Relaxed point defects in Pd3Nb (P63/mmc)

Each is one defect in a periodic cell, named by the atoms that it adds and removes. Nearby atoms may have rearranged, and its site needn't be the most stable one. Unless it was free, the lattice is the bulk crystal's, which may come from another functional.

One Nb vacancy (Nb11Pd36), relaxed in r2SCAN:
47
Lattice="0 0 9.3062 8.2666 4.7727 0 -8.2666 4.7727 0" pbc="T T T"
Nb -5.511 3.182 1.163
Pd -2.762 3.17 1.163
Pd 2.762 3.17 1.163
Nb 5.511 3.182 1.163
Pd -6.875 5.568 1.163
Pd -4.135 5.569 1.163
Pd -1.371 5.58 1.163
Pd 1.371 5.58 1.163
Pd 4.135 5.569 1.163
Pd 6.875 5.568 1.163
Pd 0 7.953 1.163
Nb -2.742 1.599 3.466
Pd 0 1.597 3.502
Nb 2.742 1.599 3.466
Pd -4.144 3.976 3.496
Pd -1.373 3.974 3.502
Pd 1.373 3.974 3.502
Pd 4.144 3.976 3.496
Nb 0 6.348 3.466
Pd -2.76 6.374 3.496
Pd 2.76 6.374 3.496
Pd -1.384 8.742 3.496
Pd 1.384 8.742 3.496
Pd -1.38 0.801 5.816
Pd 1.38 0.801 5.816
Nb -5.511 3.182 5.816
Pd -2.752 3.177 5.816
Nb 0 3.182 5.816
Pd 2.752 3.177 5.816
Nb 5.511 3.182 5.816
Pd -4.15 5.578 5.816
Pd -1.372 5.567 5.816
Pd 1.372 5.567 5.816
Pd 4.15 5.578 5.816
Pd 0 7.935 5.816
Pd 0 1.597 8.131
Pd -4.144 3.976 8.136
Pd -1.373 3.974 8.131
Pd 1.373 3.974 8.131
Pd 4.144 3.976 8.136
Pd -2.76 6.374 8.136
Pd 2.76 6.374 8.136
Pd -1.384 8.742 8.136
Pd 1.384 8.742 8.136
Nb -2.742 1.599 8.167
Nb 2.742 1.599 8.167
Nb 0 6.348 8.167
